Relaxed structures: Pm-3m LaZn(111) on P63/mmc MoTe2(0001)

4 cells of LaZn(111) on 9 of MoTe2(0001), with [1-10] along [11-20]; the film is strained by +0.7% and +0.7% in the plane and −0.4% along its normal. The learned potential PET-MAD placed the film on the substrate, for up to three pairs of terminations. DFT then relaxed up to 6 Å on each side of the interface, with the rest of the substrate held and the rest of the film rigid, and the same atoms of each slab alone.

The interface (24 La, 36 Mo, 72 Te and 24 Zn atoms), relaxed in r2SCAN+rVV10:
156
Lattice="10.6375 0 0 -5.3187 9.2123 0 0 0 51.84" pbc="T T F"
Te 1.768 1.024 6.526
Te 5.314 1.024 6.526
Te 8.86 1.024 6.526
Te -0.005 4.094 6.526
Te 3.541 4.094 6.526
Te 7.087 4.094 6.526
Te -1.778 7.165 6.526
Te 1.768 7.165 6.526
Te 5.314 7.165 6.526
Mo -0.007 2.048 8.316
Mo 3.539 2.048 8.316
Mo 7.085 2.048 8.316
Mo -1.78 5.119 8.316
Mo 1.766 5.119 8.316
Mo 5.312 5.119 8.316
Mo -3.553 8.19 8.316
Mo -0.007 8.19 8.316
Mo 3.539 8.19 8.316
Te 1.767 1.024 10.109
Te 5.313 1.024 10.109
Te 8.859 1.024 10.109
Te -0.006 4.094 10.109
Te 3.54 4.094 10.109
Te 7.086 4.094 10.109
Te -1.779 7.165 10.109
Te 1.767 7.165 10.109
Te 5.313 7.165 10.109
Te 0 2.047 13.587
Te 3.546 2.047 13.587
Te 7.092 2.047 13.587
Te -1.773 5.118 13.587
Te 1.773 5.118 13.587
Te 5.319 5.118 13.587
Te -3.546 8.189 13.587
Te 0 8.189 13.587
Te 3.546 8.189 13.587
Mo 1.773 1.024 15.383
Mo 5.319 1.024 15.383
Mo 8.865 1.024 15.383
Mo 0 4.094 15.383
Mo 3.546 4.094 15.383
Mo 7.092 4.094 15.383
Mo -1.773 7.165 15.383
Mo 1.773 7.165 15.383
Mo 5.319 7.165 15.383
Te 0 2.047 17.178
Te 3.546 2.047 17.178
Te 7.092 2.047 17.178
Te -1.773 5.118 17.178
Te 1.773 5.118 17.178
Te 5.319 5.118 17.178
Te -3.546 8.189 17.178
Te 0 8.189 17.178
Te 3.546 8.189 17.178
Te 1.773 1.024 20.707
Te 5.319 1.024 20.707
Te 8.865 1.024 20.707
Te 0 4.094 20.707
Te 3.546 4.094 20.707
Te 7.092 4.094 20.707
Te -1.773 7.165 20.707
Te 1.773 7.165 20.707
Te 5.319 7.165 20.707
Mo 0 2.047 22.502
Mo 3.546 2.047 22.502
Mo 7.092 2.047 22.502
Mo -1.773 5.118 22.502
Mo 1.773 5.118 22.502
Mo 5.319 5.118 22.502
Mo -3.546 8.189 22.502
Mo 0 8.189 22.502
Mo 3.546 8.189 22.502
Te 1.773 1.024 24.297
Te 5.319 1.024 24.297
Te 8.865 1.024 24.297
Te 0 4.094 24.297
Te 3.546 4.094 24.297
Te 7.092 4.094 24.297
Te -1.773 7.165 24.297
Te 1.773 7.165 24.297
Te 5.319 7.165 24.297
Te 0.002 2.072 27.796
Te 3.579 2.063 27.772
Te 7.067 2.06 27.787
Te -1.768 5.117 27.805
Te 1.775 5.115 27.815
Te 5.32 5.079 27.768
Te -3.532 8.179 27.808
Te 0.002 8.182 27.802
Te 3.524 8.172 27.798
Mo 5.312 1.005 29.598
Mo 8.828 1.045 29.563
Mo 1.826 1.07 29.56
Mo -0.002 4.136 29.609
Mo 3.554 4.091 29.602
Mo 7.098 4.107 29.598
Mo -1.727 7.139 29.604
Mo 1.731 7.144 29.609
Mo 5.306 7.088 29.561
Te 0.003 1.999 31.322
Te -3.591 8.213 31.298
Te 3.588 8.207 31.319
Te 3.542 2.04 31.418
Te 7.101 2.04 31.401
Te 5.322 5.122 31.424
Te -1.794 5.108 31.467
Te 1.799 5.102 31.467
Te -0.003 8.209 31.47
La 0.004 3.719 33.963
La 2.104 7.344 33.962
La -2.138 7.37 33.956
La 5.33 3.052 34.068
Zn -5.276 9.172 35.032
Zn 2.77 4.532 35.243
Zn 5.32 0.096 35.279
Zn 7.886 4.542 35.276
La 2.576 1.468 36.193
La 8.097 1.454 36.153
La 5.325 6.23 36.196
La 0.014 6.113 36.406
Zn 0.019 3.028 37.224
Zn 5.367 3.03 37.157
Zn -2.648 7.657 37.209
Zn 2.69 7.66 37.228
La 2.731 4.547 38.346
La 5.332 0.037 38.375
La 7.946 4.553 38.372
La 5.327 9.193 38.364
Zn 2.669 1.517 39.38
Zn 7.988 1.517 39.38
Zn 0.01 6.123 39.38
Zn 5.329 6.123 39.38
La 0.01 3.053 40.454
La 5.329 3.053 40.454
La -2.65 7.659 40.454
La 2.669 7.659 40.454
Zn -2.65 4.589 41.567
Zn 2.668 4.589 41.567
Zn -5.31 9.195 41.567
Zn 0.009 9.195 41.567
La 2.663 1.515 42.482
La 7.982 1.515 42.482
La 0.004 6.121 42.482
La 5.323 6.121 42.482
Zn 0.004 3.046 43.778
Zn 5.323 3.046 43.778
Zn -2.655 7.652 43.778
Zn 2.663 7.652 43.778
La 2.664 4.58 44.803
La 7.982 4.58 44.803
La 0.004 9.186 44.803
La 5.323 9.186 44.803
Zn 2.663 1.511 45.379
Zn 7.982 1.511 45.379
Zn 0.004 6.117 45.379
Zn 5.323 6.117 45.379

The strained slab of Pm-3m LaZn(111) alone (24 La and 24 Zn atoms), relaxed in r2SCAN+rVV10:
48
Lattice="10.6375 0 0 -5.3187 9.2123 0 0 0 25.6" pbc="T T F"
La -0.04 3.066 7.171
La 5.281 3.066 7.17
La -2.697 7.673 7.171
La 2.619 7.673 7.172
Zn 2.622 4.6 8.049
Zn 5.282 9.206 8.047
Zn 7.94 4.601 8.052
Zn -0.037 9.209 8.05
La 2.665 1.502 9.217
La 7.989 1.502 9.216
La 0.01 6.11 9.217
La 5.325 6.111 9.217
Zn 0.019 3.035 10.247
Zn 5.338 3.031 10.243
Zn -2.641 7.637 10.246
Zn 2.677 7.638 10.248
La 2.671 4.572 11.283
La 7.988 4.571 11.283
La 0.01 9.178 11.283
La 5.329 9.179 11.281
Zn 2.664 1.504 12.362
Zn 7.982 1.504 12.362
Zn 0.004 6.11 12.362
Zn 5.323 6.11 12.362
La 0.004 3.039 13.436
La 5.323 3.039 13.436
La -2.655 7.645 13.436
La 2.664 7.645 13.436
Zn 2.663 4.576 14.549
Zn 7.981 4.576 14.549
Zn 0.003 9.182 14.549
Zn 5.322 9.182 14.549
La 2.658 1.502 15.464
La 7.976 1.502 15.464
La -0.002 6.108 15.464
La 5.317 6.108 15.464
Zn -0.001 3.033 16.759
Zn 5.317 3.033 16.759
Zn -2.661 7.639 16.759
Zn 2.658 7.639 16.759
La 2.658 4.566 17.785
La 7.977 4.566 17.785
La -0.001 9.173 17.785
La 5.318 9.173 17.785
Zn 2.658 1.498 18.361
Zn 7.976 1.498 18.361
Zn -0.002 6.104 18.361
Zn 5.317 6.104 18.361

The interface (24 La, 36 Mo, 72 Te and 24 Zn atoms), relaxed in r2SCAN+rVV10:
156
Lattice="10.6375 0 0 -5.3187 9.2123 0 0 0 51.84" pbc="T T F"
Te 1.768 1.024 6.687
Te 5.314 1.024 6.687
Te 8.86 1.024 6.687
Te -0.005 4.094 6.687
Te 3.541 4.094 6.687
Te 7.087 4.094 6.687
Te -1.778 7.165 6.687
Te 1.768 7.165 6.687
Te 5.314 7.165 6.687
Mo -0.007 2.048 8.476
Mo 3.539 2.048 8.476
Mo 7.085 2.048 8.476
Mo -1.78 5.119 8.476
Mo 1.766 5.119 8.476
Mo 5.312 5.119 8.476
Mo -3.553 8.19 8.476
Mo -0.007 8.19 8.476
Mo 3.539 8.19 8.476
Te 1.767 1.024 10.27
Te 5.313 1.024 10.27
Te 8.859 1.024 10.27
Te -0.006 4.094 10.27
Te 3.54 4.094 10.27
Te 7.086 4.094 10.27
Te -1.779 7.165 10.27
Te 1.767 7.165 10.27
Te 5.313 7.165 10.27
Te 0 2.047 13.748
Te 3.546 2.047 13.748
Te 7.092 2.047 13.748
Te -1.773 5.118 13.748
Te 1.773 5.118 13.748
Te 5.319 5.118 13.748
Te -3.546 8.189 13.748
Te 0 8.189 13.748
Te 3.546 8.189 13.748
Mo 1.773 1.024 15.543
Mo 5.319 1.024 15.543
Mo 8.865 1.024 15.543
Mo 0 4.094 15.543
Mo 3.546 4.094 15.543
Mo 7.092 4.094 15.543
Mo -1.773 7.165 15.543
Mo 1.773 7.165 15.543
Mo 5.319 7.165 15.543
Te 0 2.047 17.339
Te 3.546 2.047 17.339
Te 7.092 2.047 17.339
Te -1.773 5.118 17.339
Te 1.773 5.118 17.339
Te 5.319 5.118 17.339
Te -3.546 8.189 17.339
Te 0 8.189 17.339
Te 3.546 8.189 17.339
Te 1.773 1.024 20.868
Te 5.319 1.024 20.868
Te 8.865 1.024 20.868
Te 0 4.094 20.868
Te 3.546 4.094 20.868
Te 7.092 4.094 20.868
Te -1.773 7.165 20.868
Te 1.773 7.165 20.868
Te 5.319 7.165 20.868
Mo 0 2.047 22.663
Mo 3.546 2.047 22.663
Mo 7.092 2.047 22.663
Mo -1.773 5.118 22.663
Mo 1.773 5.118 22.663
Mo 5.319 5.118 22.663
Mo -3.546 8.189 22.663
Mo 0 8.189 22.663
Mo 3.546 8.189 22.663
Te 1.773 1.024 24.458
Te 5.319 1.024 24.458
Te 8.865 1.024 24.458
Te 0 4.094 24.458
Te 3.546 4.094 24.458
Te 7.092 4.094 24.458
Te -1.773 7.165 24.458
Te 1.773 7.165 24.458
Te 5.319 7.165 24.458
Te 3.55 2.04 27.887
Te 3.555 8.175 27.876
Te 0.019 2.046 27.956
Te 7.086 2.042 27.959
Te -1.762 5.104 27.958
Te 1.779 5.089 27.959
Te 5.329 5.086 27.952
Te -3.52 8.187 27.956
Te -0.007 8.182 27.957
Mo 5.259 1.048 29.732
Mo 8.877 0.964 29.709
Mo 1.836 1.052 29.735
Mo 3.555 4.018 29.736
Mo 1.822 7.173 29.708
Mo 5.291 7.171 29.7
Mo -0.01 4.09 29.769
Mo 7.118 4.094 29.763
Mo -1.765 7.128 29.764
Te 0.001 2.007 31.525
Te 7.096 2.004 31.515
Te 1.803 5.125 31.525
Te 5.314 5.126 31.519
Te -3.563 8.187 31.517
Te 0.03 8.188 31.517
Te 3.56 8.17 31.508
Te 3.553 2.037 31.629
Te -1.765 5.104 31.598
Zn 6.388 3.491 33.944
Zn -1.739 8.05 33.932
Zn 0.751 3.665 33.988
Zn 3.638 8.069 34.188
La 1.034 0.569 34.401
La 3.609 4.86 34.375
La 6.174 0.457 34.454
La -1.824 5.123 34.957
Zn 8.886 1.884 35.549
Zn 1.059 6.603 35.541
Zn 6.039 6.733 35.549
Zn 3.615 1.944 35.871
La 0.906 3.528 36.917
La 6.275 3.553 36.901
La -1.736 8.058 36.895
La 3.564 8.132 36.997
Zn 0.972 0.463 37.774
Zn 6.188 0.48 37.798
Zn 3.579 5.003 37.77
Zn -1.713 5.03 38.068
La 3.579 1.98 39.013
La 8.897 1.98 39.013
La 0.919 6.586 39.013
La 6.238 6.586 39.013
Zn 0.919 3.516 40.087
Zn 6.238 3.516 40.087
Zn -1.74 8.122 40.087
Zn 3.579 8.122 40.087
La 0.917 0.442 41.146
La 6.236 0.442 41.146
La -1.742 5.048 41.146
La 3.576 5.048 41.146
Zn 3.574 1.978 42.191
Zn 8.893 1.978 42.191
Zn 0.915 6.584 42.191
Zn 6.234 6.584 42.191
La 0.907 3.505 43.241
La 6.226 3.505 43.241
La -1.752 8.111 43.241
La 3.566 8.111 43.241
Zn 0.902 0.426 44.367
Zn 6.221 0.426 44.367
Zn -1.757 5.033 44.367
Zn 3.562 5.033 44.367
La 3.561 1.958 45.205
La 8.88 1.958 45.205
La 0.902 6.564 45.205
La 6.22 6.564 45.205

The strained slab of Pm-3m LaZn(111) alone (24 La and 24 Zn atoms), relaxed in r2SCAN+rVV10:
48
Lattice="10.6375 0 0 -5.3187 9.2123 0 0 0 25.6" pbc="T T F"
Zn 0.895 3.519 7.186
Zn 6.213 3.519 7.186
Zn -1.765 8.126 7.186
Zn 3.554 8.126 7.186
La 0.883 0.455 7.84
La 6.202 0.455 7.84
La -1.776 5.061 7.84
La 3.543 5.061 7.84
Zn 3.555 1.983 8.833
Zn 8.873 1.983 8.833
Zn 0.895 6.589 8.833
Zn 6.214 6.589 8.833
La 0.906 3.511 10.121
La 6.225 3.511 10.121
La -1.753 8.118 10.121
La 3.566 8.118 10.121
Zn 0.906 0.441 11.008
Zn 6.225 0.441 11.008
Zn -1.753 5.047 11.008
Zn 3.565 5.047 11.008
La 3.564 1.976 12.164
La 8.883 1.976 12.164
La 0.905 6.582 12.164
La 6.224 6.582 12.164
Zn 0.905 3.512 13.238
Zn 6.224 3.512 13.238
Zn -1.754 8.118 13.238
Zn 3.564 8.118 13.238
La 0.903 0.438 14.298
La 6.222 0.438 14.298
La -1.756 5.045 14.298
La 3.562 5.045 14.298
Zn 3.56 1.974 15.343
Zn 8.879 1.974 15.343
Zn 0.901 6.58 15.343
Zn 6.219 6.58 15.343
La 0.893 3.501 16.392
La 6.211 3.501 16.392
La -1.767 8.107 16.392
La 3.552 8.107 16.392
Zn 0.888 0.422 17.518
Zn 6.207 0.422 17.518
Zn -1.771 5.029 17.518
Zn 3.547 5.029 17.518
La 3.547 1.954 18.356
La 8.866 1.954 18.356
La 0.887 6.56 18.356
La 6.206 6.56 18.356
